Relaxed structures from a DFT study of HfCl4 adsorbed on GaAs(100)-(2×2), ending in As-S pairs

They can include metastable forms and reference structures, such as a clean host or a free molecule. Learned potentials proposed many of the starting structures, and made any amorphous part.

A slab (As36Cl4Ga32H4HfS4), relaxed in r2SCAN+rVV10 with the first 36 atoms held:
81
Lattice="11.2952 0 0 0 11.2952 0 0 0 34" pbc="T T F"
H 3.928 4 5
H 10.191 4.471 5
H 9.575 9.648 5
H 4.544 10.119 5
As 6.583 0.917 6.046
As 1.889 1.906 6.046
As 0.935 6.565 6.046
As 7.536 7.554 6.046
As 3.643 3.648 6.442
As 10.476 4.823 6.442
As 9.291 9.296 6.442
As 4.828 10.471 6.442
Ga 2.82 0.202 7.57
Ga 5.652 2.622 7.57
Ga 0.201 2.829 7.589
Ga 2.623 5.642 7.589
Ga 8.467 5.849 7.57
Ga 0.004 8.27 7.57
Ga 5.848 8.477 7.589
Ga 8.271 11.29 7.589
As 9.883 1.412 8.9
As 7.059 4.236 8.859
As 4.236 7.059 8.9
As 1.412 9.883 8.859
As 4.236 1.412 9.121
As 9.883 7.059 9.121
As 1.412 4.236 9.159
As 7.059 9.883 9.159
Ga 0 0 10.432
Ga 5.648 0 10.432
Ga 2.824 2.824 10.432
Ga 8.471 2.824 10.432
Ga 0 5.648 10.432
Ga 5.648 5.648 10.432
Ga 2.824 8.471 10.432
Ga 8.471 8.471 10.432
As 1.454 1.359 11.845
As 7.017 1.463 11.844
As 4.297 4.183 11.838
As 9.823 4.292 11.842
As 7.104 7.008 11.846
As 1.366 7.114 11.849
As 9.948 9.826 11.845
As 4.172 9.935 11.842
Ga 8.494 0 13.092
Ga 11.271 2.821 13.092
Ga 2.846 5.648 13.086
Ga 5.625 8.469 13.094
Ga 5.658 2.839 13.411
Ga 8.462 5.637 13.42
Ga 0.013 8.485 13.434
Ga 2.806 11.276 13.418
As 9.874 1.418 14.436
As 1.416 4.235 14.4
As 4.237 7.05 14.436
As 7.052 9.891 14.4
As 4.235 1.407 14.882
As 7.063 4.234 14.922
As 9.88 7.063 14.916
As 1.408 9.886 14.953
Ga 2.556 2.868 16.038
Ga 11.167 0.234 16.09
Ga 8.567 2.599 16.089
Ga 0.227 5.527 16.056
Ga 5.602 5.909 16.07
Ga 2.942 8.239 16.081
Ga 8.236 8.6 16.063
Ga 5.87 11.196 16.063
S 10.41 3.707 17.222
S 3.689 4.767 17.209
S 4.773 9.359 17.222
S 9.327 10.429 17.233
As 7.673 0.782 17.594
As 0.76 2.065 17.595
As 2.024 6.429 17.594
As 6.423 7.722 17.596
Cl 4.076 1.576 18.669
Cl 6.811 4.377 18.738
Hf 4.79 3.589 19.648
Cl 3.259 5 20.66
Cl 5.698 2.66 21.556

A slab (As36Cl4Ga32H4HfS4), relaxed in r2SCAN+rVV10 with the first 36 atoms held:
81
Lattice="11.2952 0 0 0 11.2952 0 0 0 34" pbc="T T F"
H 3.928 4 5
H 10.191 4.471 5
H 9.575 9.648 5
H 4.544 10.119 5
As 6.583 0.917 6.046
As 1.889 1.906 6.046
As 0.935 6.565 6.046
As 7.536 7.554 6.046
As 3.643 3.648 6.442
As 10.476 4.823 6.442
As 9.291 9.296 6.442
As 4.828 10.471 6.442
Ga 2.82 0.202 7.57
Ga 5.652 2.622 7.57
Ga 0.201 2.829 7.589
Ga 2.623 5.642 7.589
Ga 8.467 5.849 7.57
Ga 0.004 8.27 7.57
Ga 5.848 8.477 7.589
Ga 8.271 11.29 7.589
As 9.883 1.412 8.9
As 7.059 4.236 8.859
As 4.236 7.059 8.9
As 1.412 9.883 8.859
As 4.236 1.412 9.121
As 9.883 7.059 9.121
As 1.412 4.236 9.159
As 7.059 9.883 9.159
Ga 0 0 10.432
Ga 5.648 0 10.432
Ga 2.824 2.824 10.432
Ga 8.471 2.824 10.432
Ga 0 5.648 10.432
Ga 5.648 5.648 10.432
Ga 2.824 8.471 10.432
Ga 8.471 8.471 10.432
As 1.456 1.358 11.84
As 7.016 1.464 11.846
As 4.298 4.182 11.845
As 9.819 4.293 11.843
As 7.105 7.007 11.841
As 1.366 7.113 11.847
As 9.95 9.824 11.845
As 4.17 9.94 11.843
Ga 8.495 -0.001 13.089
Ga 11.271 2.818 13.081
Ga 2.844 5.652 13.091
Ga 5.63 8.472 13.082
Ga 5.661 2.838 13.425
Ga 8.458 5.642 13.422
Ga 0.017 8.481 13.432
Ga 2.801 11.282 13.422
As 9.889 1.407 14.429
As 1.413 4.224 14.391
As 4.247 7.059 14.426
As 7.066 9.877 14.395
As 4.228 1.409 14.897
As 7.063 4.244 14.935
As 9.874 7.067 14.915
As 1.404 9.892 14.951
Ga 0.17 5.483 16.029
Ga 5.878 11.19 16.036
Ga 11.169 0.236 16.106
Ga 8.576 2.594 16.062
Ga 2.589 2.924 16.057
Ga 5.549 5.884 16.084
Ga 2.987 8.301 16.056
Ga 8.236 8.598 16.082
S 10.42 3.687 17.238
S 3.718 4.746 17.209
S 4.793 9.357 17.239
S 9.296 10.463 17.24
As 2.059 6.4 17.428
As 7.651 0.807 17.566
As 0.788 2.049 17.599
As 6.435 7.699 17.601
Cl 0.093 8.287 18.757
Hf 1.472 6.957 20.192
Cl 1.034 4.69 20.4
Cl 3.724 7.474 20.389
Cl 0.613 7.797 22.177

A slab (As36Cl4Ga32H4HfS4), relaxed in r2SCAN+rVV10 with the first 36 atoms held:
81
Lattice="11.2952 0 0 0 11.2952 0 0 0 34" pbc="T T F"
H 3.928 4 5
H 10.191 4.471 5
H 9.575 9.648 5
H 4.544 10.119 5
As 6.583 0.917 6.046
As 1.889 1.906 6.046
As 0.935 6.565 6.046
As 7.536 7.554 6.046
As 3.643 3.648 6.442
As 10.476 4.823 6.442
As 9.291 9.296 6.442
As 4.828 10.471 6.442
Ga 2.82 0.202 7.57
Ga 5.652 2.622 7.57
Ga 0.201 2.829 7.589
Ga 2.623 5.642 7.589
Ga 8.467 5.849 7.57
Ga 0.004 8.27 7.57
Ga 5.848 8.477 7.589
Ga 8.271 11.29 7.589
As 9.883 1.412 8.9
As 7.059 4.236 8.859
As 4.236 7.059 8.9
As 1.412 9.883 8.859
As 4.236 1.412 9.121
As 9.883 7.059 9.121
As 1.412 4.236 9.159
As 7.059 9.883 9.159
Ga 0 0 10.432
Ga 5.648 0 10.432
Ga 2.824 2.824 10.432
Ga 8.471 2.824 10.432
Ga 0 5.648 10.432
Ga 5.648 5.648 10.432
Ga 2.824 8.471 10.432
Ga 8.471 8.471 10.432
As 1.454 1.359 11.845
As 7.017 1.463 11.844
As 4.297 4.183 11.838
As 9.823 4.291 11.842
As 7.104 7.009 11.845
As 1.366 7.114 11.849
As 9.948 9.826 11.845
As 4.172 9.935 11.842
Ga 8.495 0.001 13.091
Ga 11.272 2.821 13.093
Ga 2.847 5.649 13.087
Ga 5.626 8.47 13.093
Ga 5.659 2.84 13.41
Ga 8.463 5.637 13.419
Ga 0.014 8.486 13.433
Ga 2.807 11.277 13.419
As 9.875 1.419 14.436
As 1.418 4.235 14.401
As 4.237 7.053 14.436
As 7.053 9.891 14.4
As 4.236 1.408 14.883
As 7.064 4.235 14.92
As 9.881 7.064 14.915
As 1.409 9.886 14.953
Ga 2.559 2.869 16.041
Ga 11.168 0.235 16.09
Ga 8.569 2.601 16.089
Ga 0.229 5.529 16.055
Ga 5.604 5.913 16.068
Ga 2.943 8.242 16.082
Ga 8.238 8.601 16.064
Ga 5.872 11.197 16.062
S 10.412 3.708 17.222
S 3.693 4.771 17.209
S 4.774 9.362 17.222
S 9.329 10.43 17.233
As 7.674 0.783 17.593
As 0.761 2.065 17.596
As 2.026 6.432 17.594
As 6.423 7.724 17.596
Cl 4.085 1.609 18.686
Cl 6.848 4.386 18.716
Hf 4.829 3.621 19.647
Cl 3.353 5.086 20.665
Cl 5.741 2.69 21.551

A slab (As36Cl4Ga32H4HfS4), relaxed in r2SCAN+rVV10 with the first 36 atoms held:
81
Lattice="11.2952 0 0 0 11.2952 0 0 0 34" pbc="T T F"
H 3.928 4 5
H 10.191 4.471 5
H 9.575 9.648 5
H 4.544 10.119 5
As 6.583 0.917 6.046
As 1.889 1.906 6.046
As 0.935 6.565 6.046
As 7.536 7.554 6.046
As 3.643 3.648 6.442
As 10.476 4.823 6.442
As 9.291 9.296 6.442
As 4.828 10.471 6.442
Ga 2.82 0.202 7.57
Ga 5.652 2.622 7.57
Ga 0.201 2.829 7.589
Ga 2.623 5.642 7.589
Ga 8.467 5.849 7.57
Ga 0.004 8.27 7.57
Ga 5.848 8.477 7.589
Ga 8.271 11.29 7.589
As 9.883 1.412 8.9
As 7.059 4.236 8.859
As 4.236 7.059 8.9
As 1.412 9.883 8.859
As 4.236 1.412 9.121
As 9.883 7.059 9.121
As 1.412 4.236 9.159
As 7.059 9.883 9.159
Ga 0 0 10.432
Ga 5.648 0 10.432
Ga 2.824 2.824 10.432
Ga 8.471 2.824 10.432
Ga 0 5.648 10.432
Ga 5.648 5.648 10.432
Ga 2.824 8.471 10.432
Ga 8.471 8.471 10.432
As 1.456 1.359 11.846
As 7.016 1.466 11.841
As 4.302 4.179 11.843
As 9.817 4.294 11.846
As 7.105 7.006 11.848
As 1.366 7.112 11.84
As 9.948 9.825 11.843
As 4.174 9.937 11.845
Ga 8.496 0.006 13.082
Ga 11.272 2.824 13.089
Ga 2.841 5.646 13.082
Ga 5.628 8.467 13.091
Ga 5.67 2.837 13.422
Ga 8.455 5.638 13.433
Ga 0.014 8.476 13.422
Ga 2.811 11.281 13.425
As 9.878 1.417 14.429
As 1.407 4.241 14.395
As 4.224 7.061 14.426
As 7.059 9.895 14.391
As 4.244 1.415 14.898
As 9.893 7.052 14.915
As 1.409 9.875 14.934
As 7.068 4.226 14.952
Ga 2.594 2.928 16.037
Ga 8.302 8.636 16.029
Ga 11.192 0.23 16.063
Ga 8.598 2.587 16.107
Ga 0.236 5.52 16.081
Ga 5.484 5.817 16.055
Ga 2.923 8.235 16.084
Ga 5.883 11.195 16.058
S 10.472 3.655 17.24
S 3.679 4.762 17.239
S 4.754 9.373 17.209
S 9.348 10.431 17.239
As 6.413 7.719 17.427
As 7.685 0.774 17.6
As 0.822 2.015 17.567
As 2.036 6.42 17.601
Cl 8.36 5.811 18.749
Hf 6.993 7.148 20.189
Cl 4.738 6.646 20.388
Cl 7.447 9.412 20.401
Cl 7.852 6.299 22.17
